Relaxed point defects in GaAl2N3 (Cmc21)

Each is one defect in a periodic cell, named by the atoms that it adds and removes. Nearby atoms may have rearranged, and its site needn't be the most stable one. Unless it was free, the lattice is the bulk crystal's, which may come from another functional.

One N vacancy (Al32Ga16N47, charge +3), relaxed in r2SCAN:
95
Lattice="0 -10.8402 0 -9.3912 -5.4201 0 0 -5.4201 -10.1123" pbc="T T T"
N -4.696 -17.208 -8.15
N -7.768 -17.122 -8.22
N -6.303 -14.429 -8.231
N -3.099 -14.414 -8.23
N -4.695 -11.788 -8.15
N -7.787 -11.736 -8.222
N -1.623 -11.702 -8.22
N -6.292 -8.993 -8.229
N -3.09 -9.012 -8.231
N -1.606 -6.316 -8.222
N 0 -9.074 -8.14
Al -6.26 -18.067 -7.566
Ga -4.75 -15.356 -7.576
Al -7.803 -15.313 -7.572
Al -6.239 -12.687 -7.583
Al -3.13 -12.648 -7.566
Ga -4.642 -9.937 -7.576
Al -1.588 -9.894 -7.572
Al -3.152 -7.27 -7.583
Ga 0 -7.224 -7.552
Al -1.932 -15.553 -7.46
Ga 0 -12.249 -7.478
Al -7.457 -10.133 -7.459
N -7.785 -15.384 -5.676
N -6.304 -12.669 -5.696
N -3.091 -12.674 -5.687
N -7.783 -9.962 -5.683
N -1.605 -9.965 -5.676
N -6.299 -7.254 -5.687
N -3.086 -7.249 -5.696
N -1.608 -4.543 -5.684
N -4.689 -15.312 -5.628
N 0.001 -12.606 -5.631
N -4.701 -9.892 -5.627
N 0 -7.185 -5.598
Al -6.262 -14.444 -5.05
Al -3.128 -9.024 -5.05
Al -7.786 -17.159 -5.035
Al -3.143 -14.428 -5.02
Al -7.811 -11.763 -5.028
Ga -4.698 -11.755 -5.042
Al -1.604 -11.739 -5.035
Ga 0 -9.053 -5.036
Al -6.248 -9.008 -5.021
Ga -4.692 -6.334 -5.041
Al -1.58 -6.343 -5.028
Ga 0 -3.63 -5.05
N -6.29 -14.422 -3.164
N -7.772 -11.707 -3.152
N -1.607 -11.732 -3.159
N -3.101 -9.002 -3.163
N -7.784 -6.312 -3.16
N -1.619 -6.288 -3.152
N -4.693 -11.786 -3.09
N -6.305 -9.008 -3.149
N -4.698 -6.366 -3.09
N 0 -3.658 -3.113
N -3.087 -3.587 -3.148
N 0 -9.075 -3.021
Al -7.77 -15.384 -2.576
Al -1.62 -9.964 -2.575
Ga 0 -7.155 -2.576
Al -6.26 -12.65 -2.523
Al -3.127 -12.656 -2.52
Al -7.815 -9.93 -2.521
Ga -4.703 -9.928 -2.521
Al -6.263 -7.236 -2.52
Al -3.131 -7.23 -2.523
Ga -4.688 -4.507 -2.521
Al -1.576 -4.51 -2.521
Ga 0 -1.8 -2.523
N -7.764 -15.396 -0.641
N -6.305 -12.673 -0.627
N -3.089 -12.672 -0.627
N -7.79 -9.96 -0.63
N -1.627 -9.975 -0.641
N -4.695 -9.895 -0.562
N -6.302 -7.252 -0.627
N -3.086 -7.253 -0.627
N 0 -7.165 -0.556
N -4.696 -4.476 -0.562
N -1.6 -4.54 -0.631
N 0 -1.761 -0.564
Ga 0.001 -9.043 -0.518
Al -6.256 -14.441 -0.018
Ga -4.693 -11.757 -0.007
Al -7.799 -11.728 -0.017
Al -6.271 -9.03 -0.019
Al -3.135 -9.021 -0.019
Al -7.817 -6.336 -0.016
Ga -4.698 -6.337 -0.007
Al -1.592 -6.308 -0.018
Al -3.12 -3.611 -0.02
Ga 0 -3.626 0
Al -1.575 -0.916 -0.016

One N vacancy (Al32Ga16N47, charge -3), relaxed in r2SCAN:
95
Lattice="0 -10.8402 0 -9.3912 -5.4201 0 0 -5.4201 -10.1123" pbc="T T T"
Al -6.321 -19.885 -10.092
Al -7.852 -17.175 -10.101
Ga -4.705 -17.183 -10.095
Al -6.273 -14.456 -10.102
Al -3.084 -14.461 -10.099
Ga -4.69 -11.767 -10.092
Al -1.564 -11.736 -10.104
Al -3.128 -9.028 -10.102
Ga -0.071 -14.52 -9.898
N -7.818 -17.143 -8.214
N -6.274 -14.468 -8.209
N -3.012 -14.441 -8.214
N -7.703 -11.806 -8.24
N -1.672 -11.605 -8.243
N -6.41 -9.036 -8.196
N -3.141 -8.984 -8.209
N -1.651 -6.303 -8.241
N -4.731 -17.227 -8.136
N -4.679 -11.807 -8.134
N -0.005 -9.042 -8.145
Al -6.335 -18.093 -7.578
Al -7.833 -15.377 -7.593
Ga -4.628 -15.35 -7.594
Al -1.214 -15.258 -7.627
Ga -0.11 -12.834 -7.595
Al -6.239 -12.694 -7.583
Al -3.059 -12.659 -7.594
Ga -4.756 -9.928 -7.59
Al -1.593 -9.898 -7.592
Al -3.133 -7.209 -7.592
Ga -0.001 -7.118 -7.605
Al -8.021 -10.026 -7.539
N -7.767 -15.368 -5.694
N -6.281 -12.689 -5.685
N -3.08 -12.663 -5.686
N -1.612 -9.936 -5.692
N -6.297 -7.251 -5.672
N -3.089 -7.245 -5.695
N -1.631 -4.547 -5.659
N -4.687 -15.31 -5.621
N -9.38 -12.595 -5.62
N -7.696 -10.002 -5.604
N -4.682 -9.888 -5.622
N -9.379 -17.938 -5.503
Ga -9.367 -9.033 -5.197
Ga -9.383 -14.458 -5.073
Al -6.256 -14.452 -5.063
Al -3.103 -14.447 -5.066
Ga -4.686 -11.754 -5.059
Al -1.568 -11.719 -5.056
Al -3.119 -9.013 -5.073
Ga -4.688 -6.33 -5.058
Al -1.569 -6.298 -5.073
Al -7.809 -17.139 -5.043
Al -7.794 -11.751 -5.04
Al -6.25 -9.03 -5.032
N -6.297 -14.419 -3.17
N -7.77 -11.729 -3.153
N -1.63 -11.716 -3.168
N -3.096 -8.989 -3.186
N -1.615 -6.298 -3.174
N -3.097 -3.577 -3.157
N -4.699 -11.781 -3.087
N -9.382 -9.079 -3.125
N 0 -9.084 -3.122
N -6.285 -8.996 -3.134
N -4.689 -6.358 -3.089
N -7.754 -6.285 -3.149
Al -1.582 -9.94 -2.556
Ga -9.388 -7.213 -2.574
Al -1.561 -4.514 -2.558
Al -7.819 -15.354 -2.522
Al -6.272 -12.653 -2.514
Al -3.122 -12.645 -2.52
Al -7.821 -9.941 -2.546
Ga -4.68 -9.915 -2.508
Al -6.262 -7.222 -2.511
Al -3.113 -7.226 -2.528
Ga -0.004 -7.22 -2.52
Ga -4.699 -4.493 -2.511
N -7.759 -15.399 -0.678
N -1.688 -10.005 -0.73
N -1.618 -4.527 -0.654
N -6.31 -12.679 -0.622
N -3.105 -12.683 -0.635
N -7.784 -9.961 -0.634
N -4.696 -9.893 -0.551
N -6.291 -7.264 -0.629
N -3.089 -7.255 -0.639
N -0.009 -7.159 -0.613
N -0.002 -1.755 -0.594
N -4.708 -4.471 -0.546
Al -1.58 -11.718 -0.007
Al -7.818 -6.304 -0.001
Ga -0.007 -3.612 -0.001

One N vacancy (Al32Ga16N47, charge +1), loosely relaxed in r2SCAN:
95
Lattice="0 -10.8402 0 -9.3912 -5.4201 0 0 -5.4201 -10.1123" pbc="T T T"
N -7.784 -17.151 -8.222
N -6.313 -14.43 -8.22
N -3.094 -14.418 -8.222
N -4.699 -11.787 -8.15
N -7.794 -11.711 -8.219
N -1.607 -11.73 -8.221
N 0 -9.077 -8.152
N -6.296 -8.996 -8.223
N -3.078 -9.007 -8.22
N -1.597 -6.29 -8.219
N -4.692 -17.206 -8.15
Al -6.264 -18.065 -7.579
Al -7.824 -15.364 -7.581
Al -1.67 -15.397 -7.563
Ga -4.716 -15.346 -7.577
Al -6.267 -12.657 -7.579
Ga 0.001 -12.653 -7.614
Al -3.126 -12.645 -7.579
Al -7.72 -9.978 -7.563
Ga -4.676 -9.926 -7.577
Al -1.567 -9.943 -7.582
Al -3.125 -7.238 -7.579
Ga 0 -7.224 -7.574
N -7.786 -15.386 -5.69
N -6.306 -12.672 -5.688
N -3.09 -12.671 -5.69
N -7.791 -9.957 -5.7
N -1.605 -9.966 -5.69
N -6.301 -7.251 -5.69
N -3.085 -7.251 -5.688
N -1.6 -4.537 -5.7
N -4.695 -15.31 -5.621
N -0.001 -12.62 -5.649
N -4.695 -9.89 -5.621
N 0 -7.183 -5.622
Al -7.814 -17.16 -5.062
Al -6.276 -14.45 -5.052
Al -3.128 -14.44 -5.052
Ga -4.697 -11.757 -5.051
Al -7.818 -11.747 -5.051
Al -1.578 -11.739 -5.062
Ga 0 -9.051 -5.052
Al -6.263 -9.02 -5.053
Al -3.115 -9.03 -5.052
Ga -4.694 -6.336 -5.05
Al -1.573 -6.326 -5.051
Ga 0 -3.625 -5.04
N -6.306 -14.428 -3.154
N -7.783 -11.715 -3.16
N -1.603 -11.715 -3.161
N -6.307 -9.007 -3.163
N -3.085 -9.007 -3.155
N -7.788 -6.295 -3.161
N -1.608 -6.294 -3.16
N -3.084 -3.587 -3.162
N -4.695 -11.787 -3.092
N 0 -9.074 -3.089
N -4.697 -6.367 -3.092
N 0 -3.659 -3.093
Al -7.821 -15.358 -2.53
Al -3.118 -12.65 -2.531
Al -6.268 -12.65 -2.529
Al -7.814 -9.941 -2.524
Ga -4.697 -9.922 -2.528
Al -1.57 -9.938 -2.53
Al -6.273 -7.23 -2.53
Al -3.122 -7.229 -2.529
Ga 0 -7.212 -2.532
Ga -4.694 -4.502 -2.528
Al -1.576 -4.521 -2.524
Ga 0 -1.793 -2.524
N -7.791 -15.375 -0.609
N -6.301 -12.669 -0.633
N -3.084 -12.668 -0.633
N -7.785 -9.961 -0.632
N -1.6 -9.954 -0.609
N -4.696 -9.889 -0.565
N -6.306 -7.248 -0.632
N -3.089 -7.249 -0.634
N 0 -7.176 -0.555
N -4.694 -4.469 -0.565
N -1.606 -4.541 -0.632
N 0 -1.761 -0.564
Al -6.261 -14.439 -0.009
Ga -4.693 -11.754 -0.003
Al -7.808 -11.733 -0.007
Al -1.573 -11.743 -0.006
Al -6.273 -9.026 -0.005
Al -3.13 -9.02 -0.008
Ga 0 -9.03 0
Al -7.818 -6.324 -0.006
Ga -4.698 -6.334 -0.003
Al -1.583 -6.312 -0.006
Al -3.118 -3.606 -0.005
Ga 0 -3.627 -0.001

One N vacancy (Al32Ga16N47, charge -1), loosely relaxed in r2SCAN:
95
Lattice="0 -10.8402 0 -9.3912 -5.4201 0 0 -5.4201 -10.1123" pbc="T T T"
Al -7.842 -17.204 -10.074
Al -1.567 -17.141 -10.11
Al -6.271 -14.473 -10.105
Al -1.553 -11.769 -10.088
Al -3.103 -9.038 -10.105
Ga -9.324 -20.068 -9.988
N -7.834 -17.168 -8.183
N -6.303 -14.442 -8.209
N -3.067 -14.406 -8.234
N -7.773 -11.732 -8.232
N -1.627 -11.682 -8.209
N -6.332 -8.993 -8.247
N -3.094 -8.982 -8.209
N -1.597 -6.238 -8.201
N -4.707 -17.205 -8.148
N -4.698 -11.785 -8.15
N -0.004 -9.067 -8.147
Al -7.903 -9.906 -7.701
Al -6.3 -18.067 -7.585
Al -7.833 -15.384 -7.581
Ga -4.675 -15.339 -7.589
Al -1.488 -15.237 -7.589
Al -6.272 -12.651 -7.589
Al -3.105 -12.634 -7.581
Ga -4.717 -9.913 -7.595
Al -1.579 -9.932 -7.58
Al -3.113 -7.198 -7.583
Ga 0 -7.197 -7.598
Ga -0.094 -12.784 -7.447
N -7.817 -9.949 -5.755
N -7.774 -15.364 -5.687
N -6.307 -12.655 -5.695
N -3.091 -12.658 -5.681
N -1.625 -9.939 -5.685
N -6.306 -7.243 -5.689
N -3.091 -7.236 -5.689
N -1.608 -4.541 -5.677
N -4.687 -15.3 -5.628
N -4.712 -9.88 -5.631
N -0.004 -7.178 -5.635
N -0.007 -12.512 -5.463
Al -6.263 -14.429 -5.073
Al -3.112 -14.438 -5.055
Al -7.831 -11.721 -5.077
Ga -4.701 -11.747 -5.057
Al -6.3 -9.026 -5.081
Al -3.136 -9.01 -5.065
Ga -0.002 -9.04 -5.063
Ga -4.698 -6.328 -5.058
Al -1.57 -6.313 -5.056
Ga -0.011 -3.579 -5.076
Al -7.804 -17.132 -5.036
Al -1.595 -11.702 -5.019
N -6.283 -14.412 -3.186
N -7.791 -11.72 -3.171
N -6.315 -9.018 -3.175
N -3.096 -8.997 -3.173
N -7.757 -6.303 -3.155
N -1.596 -6.307 -3.155
N -3.078 -3.587 -3.156
N -9.384 -14.512 -3.114
N -4.697 -11.786 -3.092
N -1.63 -11.708 -3.135
N -9.387 -9.081 -3.09
N -4.692 -6.367 -3.094
Al -7.792 -15.366 -2.567
Ga -9.389 -7.202 -2.552
Ga -9.386 -12.667 -2.491
Al -3.122 -12.651 -2.513
Al -6.276 -12.646 -2.534
Al -7.824 -9.952 -2.521
Ga -4.697 -9.92 -2.53
Al -1.576 -9.933 -2.532
Al -6.264 -7.241 -2.526
Al -3.114 -7.228 -2.527
Ga -4.691 -4.5 -2.527
Al -1.563 -4.529 -2.525
N -7.682 -15.439 -0.73
N -1.635 -9.979 -0.673
N -6.306 -12.675 -0.637
N -3.083 -12.682 -0.618
N -7.786 -9.994 -0.62
N -4.694 -9.9 -0.567
N -6.287 -7.287 -0.633
N -3.082 -7.255 -0.637
N -9.388 -7.184 -0.574
N -1.594 -4.562 -0.629
N -4.672 -4.477 -0.565
N -9.389 -12.684 -0.529
Al -6.264 -14.461 -0.032
Ga -4.698 -11.766 0.001
Ga -9.387 -9.049 -0.001
Al -3.105 -9.034 -0.017
Al -7.799 -6.326 -0.023
Ga -4.687 -6.347 -0.001

One N vacancy (Al32Ga16N47, charge +2, atomic moments summing to 0.4 μB), loosely relaxed in r2SCAN:
95
Lattice="0 -10.8402 0 -9.3912 -5.4201 0 0 -5.4201 -10.1123" pbc="T T T"
N -4.695 -17.207 -8.15
N -7.776 -17.138 -8.221
N -6.307 -14.43 -8.221
N -3.094 -14.417 -8.225
N -7.791 -11.721 -8.22
N -1.614 -11.718 -8.22
N -6.297 -8.997 -8.225
N -3.084 -9.009 -8.221
N -1.601 -6.301 -8.22
N -4.696 -11.788 -8.15
N 0 -9.075 -8.146
Al -6.261 -18.067 -7.572
Ga -4.727 -15.352 -7.573
Al -7.816 -15.342 -7.574
Al -6.254 -12.668 -7.578
Al -3.13 -12.647 -7.571
Ga -4.665 -9.932 -7.573
Al -1.575 -9.922 -7.574
Al -3.137 -7.248 -7.578
Ga 0 -7.225 -7.564
Al -1.767 -15.458 -7.518
Ga 0.001 -12.473 -7.542
Al -7.623 -10.038 -7.517
N -7.785 -15.384 -5.681
N -6.304 -12.671 -5.69
N -3.089 -12.673 -5.687
N -7.786 -9.959 -5.687
N -1.605 -9.963 -5.681
N -6.302 -7.253 -5.688
N -3.087 -7.25 -5.69
N -1.605 -4.539 -5.687
N -4.694 -15.312 -5.622
N 0 -12.612 -5.629
N -4.697 -9.892 -5.622
N 0 -7.181 -5.61
Al -6.268 -14.446 -5.051
Al -3.123 -9.026 -5.052
Al -7.8 -17.157 -5.048
Al -3.136 -14.436 -5.037
Al -7.812 -11.754 -5.042
Ga -4.696 -11.756 -5.046
Al -1.591 -11.737 -5.048
Ga 0 -9.05 -5.045
Al -6.255 -9.016 -5.037
Ga -4.695 -6.336 -5.046
Al -1.579 -6.333 -5.042
Ga 0 -3.628 -5.039
N -6.297 -14.425 -3.158
N -7.777 -11.711 -3.157
N -1.607 -11.724 -3.16
N -6.305 -9.008 -3.155
N -3.094 -9.005 -3.159
N -7.785 -6.305 -3.16
N -1.615 -6.291 -3.157
N -3.086 -3.587 -3.155
N -4.694 -11.787 -3.09
N 0 -9.075 -3.057
N -4.698 -6.367 -3.09
N 0 -3.659 -3.097
Al -7.794 -15.372 -2.561
Al -1.597 -9.951 -2.561
Ga 0 -7.181 -2.566
Al -6.264 -12.65 -2.527
Al -3.123 -12.654 -2.524
Al -7.813 -9.936 -2.522
Ga -4.701 -9.925 -2.524
Al -6.268 -7.234 -2.524
Al -3.127 -7.23 -2.526
Ga -4.69 -4.505 -2.524
Al -1.578 -4.516 -2.522
Ga 0 -1.796 -2.524
N -7.773 -15.388 -0.63
N -6.304 -12.673 -0.631
N -3.087 -12.671 -0.629
N -7.787 -9.96 -0.63
N -1.618 -9.968 -0.629
N -4.696 -9.893 -0.562
N -6.303 -7.251 -0.628
N -3.087 -7.252 -0.631
N 0 -7.164 -0.561
N -4.694 -4.473 -0.562
N -1.604 -4.54 -0.63
N 0 -1.76 -0.564
Ga 0.001 -9.037 -0.315
Al -6.255 -14.44 -0.011
Ga -4.693 -11.756 -0.003
Al -7.8 -11.729 -0.01
Al -6.272 -9.029 -0.008
Al -3.136 -9.02 -0.011
Al -7.817 -6.334 -0.009
Ga -4.698 -6.336 -0.003
Al -1.591 -6.308 -0.01
Al -3.119 -3.609 -0.008
Ga 0 -3.626 0.001
Al -1.574 -0.914 -0.009

One N vacancy (Al32Ga16N47, charge -2, atomic moments summing to 0.5 μB), loosely relaxed in r2SCAN:
95
Lattice="0 -10.8402 0 -9.3912 -5.4201 0 0 -5.4201 -10.1123" pbc="T T T"
Al -7.847 -17.188 -10.088
Ga -4.702 -17.186 -10.105
Al -6.272 -14.463 -10.102
Ga -4.69 -11.767 -10.104
Al -1.557 -11.756 -10.095
Al -3.121 -9.035 -10.103
Ga -0.008 -14.588 -9.951
N -7.814 -17.14 -8.202
N -6.279 -14.447 -8.208
N -3.01 -14.43 -8.223
N -7.745 -11.757 -8.235
N -1.629 -11.666 -8.22
N -6.393 -9.018 -8.217
N -3.119 -8.996 -8.208
N -1.629 -6.292 -8.229
N -4.716 -17.217 -8.143
N -4.686 -11.797 -8.143
N -0.003 -9.059 -8.146
Al -6.318 -18.079 -7.583
Al -7.825 -15.373 -7.586
Ga -4.637 -15.343 -7.594
Al -1.322 -15.274 -7.616
Al -6.259 -12.664 -7.587
Al -3.08 -12.652 -7.588
Al -8.006 -9.95 -7.604
Ga -4.748 -9.921 -7.593
Al -1.583 -9.928 -7.587
Al -3.124 -7.212 -7.59
Ga -0.002 -7.165 -7.603
Ga -0.062 -12.805 -7.511
N -7.768 -15.363 -5.69
N -6.295 -12.667 -5.691
N -3.086 -12.661 -5.684
N -7.759 -9.967 -5.665
N -1.619 -9.939 -5.69
N -6.301 -7.244 -5.682
N -3.09 -7.24 -5.693
N -1.614 -4.54 -5.669
N -4.685 -15.304 -5.627
N -9.387 -12.595 -5.629
N -4.7 -9.884 -5.627
N -9.387 -17.933 -5.48
Ga -9.389 -14.457 -5.072
Al -6.257 -14.437 -5.07
Al -3.104 -14.444 -5.062
Al -7.814 -11.731 -5.059
Ga -4.693 -11.75 -5.059
Ga -9.387 -9.011 -5.114
Al -6.275 -9.024 -5.054
Al -3.129 -9.011 -5.072
Ga -4.692 -6.328 -5.059
Al -1.569 -6.303 -5.068
Al -7.805 -17.132 -5.039
Al -1.582 -11.711 -5.039
N -6.292 -14.414 -3.179
N -7.781 -11.722 -3.162
N -1.631 -11.713 -3.155
N -6.299 -9.006 -3.152
N -3.098 -8.992 -3.183
N -7.756 -6.293 -3.152
N -1.607 -6.3 -3.167
N -3.09 -3.584 -3.156
N -9.389 -14.504 -3.122
N -4.698 -11.782 -3.09
N -9.387 -9.079 -3.098
N -4.691 -6.361 -3.091
Al -1.581 -9.936 -2.552
Ga -9.39 -7.205 -2.561
Al -7.808 -15.357 -2.547
Al -6.274 -12.648 -2.524
Al -3.123 -12.649 -2.519
Al -7.821 -9.945 -2.53
Ga -4.687 -9.917 -2.518
Al -6.264 -7.23 -2.518
Al -3.114 -7.226 -2.529
Ga -0.001 -7.23 -2.509
Ga -4.699 -4.496 -2.518
Al -1.566 -4.521 -2.537
N -7.729 -15.416 -0.706
N -1.666 -9.995 -0.713
N -6.309 -12.678 -0.63
N -3.097 -12.686 -0.629
N -7.785 -9.977 -0.626
N -4.695 -9.896 -0.557
N -6.292 -7.273 -0.629
N -3.086 -7.256 -0.637
N -0.004 -7.212 -0.576
N -4.697 -4.474 -0.553
N -1.609 -4.547 -0.636
N 0 -1.761 -0.584
Al -6.302 -14.463 -0.003
Al -1.576 -11.722 -0.007
Al -3.092 -9.041 -0.003
Al -7.812 -6.311 -0.011
Ga -0.002 -3.621 -0.001

One Ga vacancy (Al32Ga15N48, charge -3), relaxed in r2SCAN:
95
Lattice="0 -10.8402 0 -9.3912 -5.4201 0 0 -5.4201 -10.1123" pbc="T T T"
Al -6.273 -14.446 -10.106
Al -3.113 -9.027 -10.107
N -7.764 -17.122 -8.221
N -9.389 -14.501 -8.153
N -6.304 -14.427 -8.206
N -3.098 -14.424 -8.212
N -7.778 -11.729 -8.216
N -1.622 -11.703 -8.22
N -6.288 -9.003 -8.212
N -3.083 -9.006 -8.206
N -1.609 -6.31 -8.216
N -4.69 -17.209 -8.145
N -4.697 -11.789 -8.145
N -9.389 -19.924 -7.898
Ga -9.388 -18.094 -7.663
Al -6.274 -18.073 -7.594
Al -7.817 -15.365 -7.587
Al -1.551 -15.35 -7.615
Ga -4.688 -15.341 -7.588
Al -3.112 -12.654 -7.594
Ga -9.389 -12.623 -7.594
Al -6.274 -12.648 -7.589
Al -7.835 -9.929 -7.615
Ga -4.698 -9.921 -7.588
Al -1.57 -9.946 -7.587
Al -3.112 -7.228 -7.588
N -7.781 -15.376 -5.695
N -6.294 -12.678 -5.692
N -3.087 -12.674 -5.692
N -7.738 -9.987 -5.677
N -1.605 -9.956 -5.695
N -6.298 -7.254 -5.692
N -3.091 -7.258 -5.691
N -1.648 -4.568 -5.676
N -9.388 -17.988 -5.632
N -4.701 -15.314 -5.62
N -9.388 -12.602 -5.626
N -4.685 -9.894 -5.621
Ga -9.388 -9.048 -5.167
Al -7.822 -17.157 -5.062
Al -3.121 -14.453 -5.05
Al -6.274 -14.45 -5.054
Al -1.563 -11.737 -5.062
Al -6.265 -9.033 -5.051
Al -3.113 -9.03 -5.054
Ga -9.389 -14.464 -5.028
Ga -4.691 -11.758 -5.047
Al -7.809 -11.743 -5.047
Ga -4.695 -6.338 -5.047
Al -1.576 -6.323 -5.046
N -6.3 -14.416 -3.177
N -7.771 -11.724 -3.167
N -1.606 -11.722 -3.181
N -6.294 -9.001 -3.16
N -3.087 -8.996 -3.177
N -7.78 -6.301 -3.181
N -1.616 -6.304 -3.166
N -3.093 -3.582 -3.159
N -9.389 -14.504 -3.096
N -4.688 -11.783 -3.086
N -9.389 -9.086 -3.131
N -4.698 -6.363 -3.086
Al -7.82 -15.361 -2.465
Al -6.272 -12.652 -2.518
Al -3.105 -12.643 -2.512
Al -7.818 -9.948 -2.538
Ga -4.678 -9.91 -2.504
Al -1.566 -9.941 -2.465
Ga -9.389 -7.218 -2.545
Al -6.281 -7.222 -2.512
Al -3.114 -7.232 -2.518
Ga -4.709 -4.49 -2.504
Al -1.567 -4.528 -2.538
Ga -9.389 -12.659 -2.428
N -7.618 -15.473 -0.686
N -1.768 -10.053 -0.687
N -6.285 -12.665 -0.63
N -3.092 -12.698 -0.624
N -9.388 -12.434 -0.585
N -7.763 -9.938 -0.64
N -4.719 -9.884 -0.55
N -6.294 -7.277 -0.625
N -9.389 -7.194 -0.575
N -3.101 -7.244 -0.63
N -4.668 -4.463 -0.551
N -1.623 -4.519 -0.64
Al -6.307 -14.465 -0.013
Ga -4.68 -11.752 -0.009
Al -7.835 -11.748 -0.018
Al -1.568 -11.698 -0.018
Ga -9.389 -9.056 -0.018
Al -3.08 -9.044 -0.013
Al -7.819 -6.278 -0.019
Ga -4.707 -6.331 -0.009
Al -1.551 -6.329 -0.018

One Ga vacancy (Al32Ga15N48, charge -2, atomic moments summing to 0.7 μB), loosely relaxed in r2SCAN:
95
Lattice="0 -10.8402 0 -9.3912 -5.4201 0 0 -5.4201 -10.1123" pbc="T T T"
Al -6.276 -14.447 -10.107
Al -3.109 -9.026 -10.107
N -7.771 -17.132 -8.221
N -9.389 -14.5 -8.153
N -6.305 -14.429 -8.209
N -3.1 -14.426 -8.209
N -7.777 -11.731 -8.212
N -1.617 -11.711 -8.22
N -6.287 -9.006 -8.211
N -3.082 -9.008 -8.209
N -1.61 -6.31 -8.211
N -4.693 -17.211 -8.145
N -4.694 -11.791 -8.146
N -9.39 -19.935 -7.941
Ga -9.389 -18.092 -7.646
Al -6.273 -18.077 -7.589
Al -7.818 -15.367 -7.588
Al -1.562 -15.357 -7.608
Ga -4.693 -15.345 -7.584
Al -6.271 -12.652 -7.586
Al -3.114 -12.656 -7.588
Ga -9.388 -12.628 -7.586
Al -7.825 -9.937 -7.611
Ga -4.694 -9.924 -7.585
Al -1.569 -9.947 -7.588
Al -3.116 -7.232 -7.585
N -7.781 -15.38 -5.696
N -6.294 -12.678 -5.691
N -3.087 -12.673 -5.689
N -7.75 -9.98 -5.68
N -1.605 -9.96 -5.696
N -6.299 -7.253 -5.69
N -3.091 -7.258 -5.69
N -1.637 -4.56 -5.678
N -9.389 -18.003 -5.632
N -4.7 -15.314 -5.62
N -9.389 -12.603 -5.622
N -4.686 -9.893 -5.62
Al -7.82 -17.158 -5.062
Al -6.273 -14.45 -5.055
Al -3.121 -14.452 -5.052
Al -7.809 -11.742 -5.054
Al -1.566 -11.738 -5.062
Ga -9.389 -9.051 -5.129
Al -6.266 -9.032 -5.054
Al -3.113 -9.031 -5.055
Al -1.577 -6.322 -5.052
Ga -9.388 -14.469 -5.041
Ga -4.691 -11.757 -5.048
Ga -4.695 -6.337 -5.048
N -6.3 -14.417 -3.174
N -7.771 -11.72 -3.17
N -1.605 -11.718 -3.175
N -6.297 -9 -3.161
N -3.086 -8.997 -3.173
N -7.782 -6.297 -3.176
N -1.616 -6.3 -3.168
N -3.09 -3.581 -3.159
N -9.388 -14.5 -3.098
N -4.689 -11.782 -3.087
N -9.389 -9.08 -3.118
N -4.699 -6.362 -3.087
Al -7.818 -15.355 -2.482
Ga -9.388 -12.652 -2.48
Al -6.269 -12.651 -2.523
Al -3.107 -12.643 -2.517
Al -7.817 -9.945 -2.538
Ga -4.682 -9.91 -2.513
Al -1.566 -9.934 -2.486
Ga -9.388 -7.213 -2.536
Al -6.28 -7.222 -2.517
Al -3.117 -7.23 -2.522
Ga -4.705 -4.491 -2.511
Al -1.569 -4.524 -2.537
N -7.621 -15.46 -0.679
N -1.769 -10.041 -0.679
N -6.281 -12.666 -0.632
N -3.082 -12.686 -0.626
N -9.39 -12.432 -0.617
N -7.77 -9.951 -0.639
N -4.716 -9.884 -0.556
N -6.303 -7.268 -0.626
N -9.388 -7.189 -0.569
N -3.105 -7.245 -0.632
N -4.667 -4.462 -0.555
N -1.614 -4.528 -0.639
Al -6.285 -14.455 -0.004
Al -7.815 -11.753 -0.01
Ga -4.68 -11.75 -0.005
Al -1.561 -11.71 -0.001
Ga -9.388 -9.053 -0.011
Al -3.104 -9.031 0
Al -7.823 -6.286 -0.004
Ga -4.708 -6.328 -0.005
Al -1.573 -6.33 -0.01
